Relaxed structures: I41/amd BaCu2O2(100) on Fd-3m Si(110)

2 cells of BaCu2O2(100) on 5 of Si(110), with [010] along [001]; the film is strained by −4.2% and −4.6% in the plane and +5.0% along its normal. The learned potential PET-MAD placed the film on the substrate, for up to three pairs of terminations. DFT then relaxed up to 6 Å on each side of the interface, with the rest of the substrate held and the rest of the film rigid, and the same atoms of each slab alone.

The interface (28 Ba, 56 Cu, 10 H, 56 O and 120 Si atoms), relaxed in r2SCAN+rVV10:
270
Lattice="0 5.431 0 -19.2015 0 0 0 0 57.6" pbc="T T F"
H -19.193 2.223 7.117
H -15.353 2.223 7.117
H -11.513 2.223 7.117
H -7.673 2.223 7.117
H -3.832 2.223 7.117
H -17.27 4.58 7.117
H -13.43 4.58 7.117
H -9.589 4.58 7.117
H -5.749 4.58 7.117
H -1.909 4.58 7.117
Si -17.274 0.02 8.333
Si -13.434 0.02 8.333
Si -9.593 0.02 8.333
Si -5.753 0.02 8.333
Si -1.913 0.02 8.333
Si -19.193 1.355 8.334
Si -15.353 1.355 8.334
Si -11.513 1.355 8.334
Si -7.672 1.355 8.334
Si -3.832 1.355 8.334
Si -19.196 2.723 10.233
Si -15.355 2.723 10.233
Si -11.515 2.723 10.233
Si -7.675 2.723 10.233
Si -3.834 2.723 10.233
Si -17.275 4.077 10.232
Si -13.434 4.077 10.232
Si -9.594 4.077 10.232
Si -5.754 4.077 10.232
Si -1.913 4.077 10.232
Si -17.279 0.004 12.147
Si -13.439 0.004 12.147
Si -9.598 0.004 12.147
Si -5.758 0.004 12.147
Si -1.918 0.004 12.147
Si -19.198 1.359 12.146
Si -15.357 1.359 12.146
Si -11.517 1.359 12.146
Si -7.677 1.359 12.146
Si -3.836 1.359 12.146
Si -15.361 2.716 14.06
Si -11.521 2.716 14.06
Si -7.681 2.716 14.06
Si -3.84 2.716 14.06
Si 0 2.716 14.06
Si -17.281 4.073 14.06
Si -13.441 4.073 14.06
Si -9.601 4.073 14.06
Si -5.76 4.073 14.06
Si -1.92 4.073 14.06
Si -17.281 0 15.981
Si -13.441 0 15.981
Si -9.601 0 15.981
Si -5.76 0 15.981
Si -1.92 0 15.981
Si -15.361 1.358 15.981
Si -11.521 1.358 15.981
Si -7.681 1.358 15.981
Si -3.84 1.358 15.981
Si 0 1.358 15.981
Si -15.361 2.716 17.901
Si -11.521 2.716 17.901
Si -7.681 2.716 17.901
Si -3.84 2.716 17.901
Si 0 2.716 17.901
Si -17.281 4.073 17.901
Si -13.441 4.073 17.901
Si -9.601 4.073 17.901
Si -5.76 4.073 17.901
Si -1.92 4.073 17.901
Si -17.281 0 19.821
Si -13.441 0 19.821
Si -9.601 0 19.821
Si -5.76 0 19.821
Si -1.92 0 19.821
Si -15.361 1.358 19.821
Si -11.521 1.358 19.821
Si -7.681 1.358 19.821
Si -3.84 1.358 19.821
Si 0 1.358 19.821
Si -15.361 2.716 21.741
Si -11.521 2.716 21.741
Si -7.681 2.716 21.741
Si -3.84 2.716 21.741
Si 0 2.716 21.741
Si -17.281 4.073 21.741
Si -13.441 4.073 21.741
Si -9.601 4.073 21.741
Si -5.76 4.073 21.741
Si -1.92 4.073 21.741
Si -17.281 0 23.661
Si -13.441 0 23.661
Si -9.601 0 23.661
Si -5.76 0 23.661
Si -1.92 0 23.661
Si -15.361 1.358 23.661
Si -11.521 1.358 23.661
Si -7.681 1.358 23.661
Si -3.84 1.358 23.661
Si 0 1.358 23.661
Si -19.191 2.778 25.515
Si -9.589 4.01 25.514
Si -11.558 2.735 25.553
Si -7.628 2.714 25.571
Si -3.865 2.677 25.625
Si -17.23 4.075 25.573
Si -13.463 4.111 25.625
Si -1.96 4.053 25.555
Si -15.334 2.677 25.678
Si -5.734 4.113 25.678
Si -9.64 0.019 27.315
Si -0.041 1.34 27.317
Si -11.534 1.386 27.449
Si -1.936 5.405 27.45
Si -17.289 0.068 27.475
Si -7.688 1.293 27.471
Si -3.797 1.408 27.632
Si -13.395 5.381 27.632
Si -15.319 1.391 27.741
Si -5.722 5.397 27.742
Si -7.819 3.062 28.947
Si -17.422 3.717 28.934
Si -0.195 2.48 29.326
Si -9.788 4.314 29.325
Si -11.332 2.506 29.479
Si -1.738 4.287 29.482
Si -3.591 2.734 29.617
Si -13.188 4.055 29.617
Si -15.314 3.013 29.677
Si -5.712 3.777 29.683
Cu -0.566 0.559 30.72
Cu -10.161 0.804 30.718
O -15.628 2.732 31.3
O -6.024 4.063 31.304
Cu -2.867 1.865 31.711
Cu -12.027 2.167 31.722
Cu -2.422 4.625 31.731
Cu -12.473 4.922 31.714
Ba -15.792 0.188 31.755
Ba -6.186 1.178 31.752
O -18.367 0.444 32.078
O -8.767 0.921 32.081
O -3.837 0.349 32.342
O -13.442 1.012 32.33
Ba -18.403 3.168 32.28
Ba -8.802 3.628 32.276
O -1.68 3.05 32.542
O -11.285 3.737 32.54
Cu -14.527 2.94 32.907
Cu -4.925 3.859 32.913
Cu -0.245 0.525 33.539
Cu -9.847 0.843 33.54
O -16.042 0.559 34.488
O -6.441 0.832 34.457
O -13.956 3.287 34.648
O -4.359 3.517 34.657
Ba -13.569 0.57 34.884
Ba -3.97 0.792 34.891
Cu -17.148 1.914 34.916
Cu -7.564 2.168 34.898
Cu -17.175 4.656 34.904
Cu -7.54 4.911 34.902
O -1.374 0.646 34.953
O -10.976 0.722 34.954
Ba -11.286 3.4 35.064
Ba -1.692 3.409 35.063
O -18.318 3.277 35.173
O -8.706 3.549 35.179
Cu -14.945 3.313 36.203
Cu -5.346 3.437 36.208
Cu -9.917 0.733 36.426
Cu -0.314 0.701 36.425
Ba -15.895 0.661 37.895
O -13.447 0.681 37.898
Ba -6.294 0.661 37.895
O -3.846 0.681 37.898
O -18.456 0.777 37.897
O -8.855 0.777 37.897
Cu -12.283 2.045 37.898
Cu -2.682 2.045 37.898
O -15.706 3.32 37.899
O -6.106 3.32 37.899
Ba -18.267 3.441 37.895
O -11.114 3.404 37.9
Ba -8.666 3.441 37.895
O -1.513 3.404 37.9
Cu -12.275 4.762 37.898
Cu -2.674 4.762 37.898
Cu -9.876 0.692 39.395
Cu -0.275 0.692 39.395
Cu -14.68 3.408 39.391
Cu -5.079 3.408 39.391
O -10.906 0.605 40.887
O -1.305 0.605 40.887
O -15.914 0.688 40.887
Ba -13.466 0.726 40.882
O -6.314 0.688 40.887
Ba -3.866 0.726 40.882
Cu -17.075 2.046 40.885
Cu -7.475 2.046 40.885
O -18.247 3.396 40.886
Ba -11.095 3.377 40.883
O -8.646 3.396 40.886
Ba -1.494 3.377 40.883
O -13.656 3.493 40.885
O -4.055 3.493 40.885
Cu -17.083 4.76 40.886
Cu -7.482 4.76 40.886
Cu -9.879 0.692 42.379
Cu -0.279 0.692 42.379
Cu -14.676 3.408 42.383
Cu -5.076 3.408 42.383
Ba -15.895 0.661 43.871
O -13.447 0.681 43.874
Ba -6.294 0.661 43.871
O -3.846 0.681 43.874
O -18.456 0.777 43.873
O -8.855 0.777 43.873
Cu -12.283 2.045 43.874
Cu -2.682 2.045 43.874
O -15.706 3.32 43.874
O -6.106 3.32 43.874
Ba -18.267 3.441 43.87
O -11.114 3.404 43.875
Ba -8.666 3.441 43.87
O -1.513 3.404 43.875
Cu -12.275 4.762 43.873
Cu -2.674 4.762 43.873
Cu -9.876 0.692 45.371
Cu -0.275 0.692 45.371
Cu -14.68 3.408 45.366
Cu -5.079 3.408 45.366
O -16.058 0.679 46.46
O -6.457 0.679 46.46
Ba -13.598 0.7 46.875
O -10.862 0.659 46.879
Ba -3.998 0.7 46.875
O -1.261 0.659 46.879
Ba -11.147 3.388 46.871
Ba -1.547 3.388 46.871
Cu -17.13 2.041 46.978
Cu -7.53 2.041 46.978
O -13.824 3.429 46.988
O -4.223 3.429 46.988
Cu -17.128 4.748 46.981
Cu -7.527 4.748 46.981
O -18.268 3.396 47.409
O -8.668 3.396 47.409
Cu -19.054 0.679 48.121
Cu -9.453 0.679 48.121
Cu -14.924 3.416 48.498
Cu -5.323 3.416 48.498
O -13.653 0.688 49.535
O -4.053 0.688 49.535
O -11.322 3.403 49.617
O -1.721 3.403 49.617
Cu -12.52 2.074 49.744
Cu -2.919 2.074 49.744
Cu -12.52 4.734 49.74
Cu -2.919 4.734 49.74
O -18.383 0.685 49.922
O -8.782 0.685 49.922
Ba -18.401 3.398 50.013
O -15.874 3.407 50.04
Ba -8.8 3.398 50.013
O -6.273 3.407 50.04
Cu -10.64 0.684 50.206
Cu -1.04 0.684 50.206
Ba -15.831 0.683 50.516
Ba -6.23 0.683 50.516

The strained slab of I41/amd BaCu2O2(100) alone (28 Ba, 56 Cu and 56 O atoms), relaxed in r2SCAN+rVV10:
140
Lattice="0 5.431 0 -19.2015 0 0 0 0 33.6" pbc="T T F"
Ba -15.84 0.68 7.216
Ba -6.239 0.68 7.216
Cu -10.593 0.678 7.584
Cu -0.992 0.679 7.584
O -15.872 3.397 7.587
O -6.271 3.396 7.587
O -18.35 0.679 7.865
O -8.749 0.679 7.865
Cu -12.487 2.056 7.935
Cu -2.887 2.056 7.935
Ba -18.376 3.394 7.864
Ba -8.775 3.394 7.864
Cu -12.489 4.736 7.935
Cu -2.888 4.736 7.935
O -11.315 3.397 8.049
O -1.714 3.397 8.049
O -13.62 0.681 8.113
O -4.019 0.681 8.113
Cu -14.907 3.397 9.125
Cu -5.306 3.396 9.125
Cu -19.046 0.681 9.669
Cu -9.445 0.681 9.669
O -18.271 3.396 10.486
O -8.67 3.396 10.486
O -13.83 3.399 10.641
O -4.229 3.399 10.641
Ba -13.553 0.68 10.811
Ba -3.952 0.679 10.811
Cu -17.101 2.04 10.787
Cu -7.5 2.04 10.786
Cu -17.098 4.749 10.784
Cu -7.498 4.749 10.784
O -10.868 0.68 10.892
O -1.267 0.68 10.893
Ba -11.165 3.403 10.902
Ba -1.565 3.403 10.902
O -16.001 0.679 11.214
O -6.4 0.679 11.214
Cu -14.754 3.376 12.226
Cu -5.154 3.376 12.226
Cu -9.872 0.719 12.402
Cu -0.271 0.719 12.402
Ba -15.808 0.666 13.841
O -13.36 0.685 13.844
Ba -6.208 0.666 13.841
O -3.759 0.685 13.844
O -18.369 0.782 13.843
O -8.769 0.782 13.843
Cu -12.196 2.049 13.844
Cu -2.595 2.049 13.844
O -15.62 3.325 13.845
O -6.019 3.325 13.845
Ba -18.18 3.445 13.84
O -11.027 3.408 13.845
Ba -8.579 3.445 13.84
O -1.427 3.408 13.845
Cu -12.188 4.766 13.843
Cu -2.588 4.766 13.843
Cu -9.789 0.697 15.341
Cu -0.189 0.697 15.341
Cu -14.593 3.412 15.336
Cu -4.992 3.412 15.336
O -10.819 0.609 16.832
O -1.219 0.609 16.832
O -15.828 0.693 16.833
Ba -13.38 0.73 16.828
O -6.227 0.693 16.833
Ba -3.779 0.73 16.828
Cu -16.989 2.051 16.831
Cu -7.388 2.051 16.831
O -18.16 3.4 16.831
Ba -11.008 3.381 16.829
O -8.56 3.4 16.831
Ba -1.407 3.381 16.829
O -13.569 3.497 16.831
O -3.968 3.497 16.831
Cu -16.997 4.764 16.832
Cu -7.396 4.764 16.832
Cu -9.793 0.697 18.324
Cu -0.192 0.697 18.324
Cu -14.59 3.412 18.329
Cu -4.989 3.412 18.329
Ba -15.808 0.666 19.817
O -13.36 0.685 19.819
Ba -6.208 0.666 19.817
O -3.759 0.685 19.819
O -18.369 0.782 19.818
O -8.769 0.782 19.818
Cu -12.196 2.049 19.819
Cu -2.595 2.049 19.819
O -15.62 3.325 19.82
O -6.019 3.325 19.82
Ba -18.18 3.445 19.816
O -11.027 3.408 19.82
Ba -8.579 3.445 19.816
O -1.427 3.408 19.82
Cu -12.188 4.766 19.819
Cu -2.588 4.766 19.819
Cu -9.789 0.697 21.316
Cu -0.189 0.697 21.316
Cu -14.593 3.412 21.312
Cu -4.992 3.412 21.312
O -15.971 0.683 22.406
O -6.371 0.683 22.406
Ba -13.512 0.705 22.82
O -10.775 0.663 22.825
Ba -3.911 0.705 22.82
O -1.174 0.663 22.825
Ba -11.061 3.393 22.817
Ba -1.46 3.393 22.817
Cu -17.044 2.046 22.924
Cu -7.443 2.046 22.924
O -13.737 3.433 22.934
O -4.137 3.433 22.934
Cu -17.041 4.752 22.927
Cu -7.44 4.752 22.927
O -18.182 3.4 23.354
O -8.581 3.4 23.354
Cu -18.967 0.683 24.067
Cu -9.367 0.683 24.067
Cu -14.837 3.42 24.444
Cu -5.236 3.42 24.444
O -13.567 0.693 25.48
O -3.966 0.693 25.48
O -11.235 3.407 25.562
O -1.634 3.407 25.562
Cu -12.433 2.078 25.69
Cu -2.833 2.078 25.69
Cu -12.434 4.738 25.685
Cu -2.833 4.738 25.685
O -18.296 0.689 25.867
O -8.695 0.689 25.867
Ba -18.314 3.402 25.959
O -15.787 3.411 25.986
Ba -8.714 3.402 25.959
O -6.186 3.411 25.986
Cu -10.554 0.689 26.152
Cu -0.953 0.689 26.152
Ba -15.744 0.688 26.462
Ba -6.144 0.688 26.462
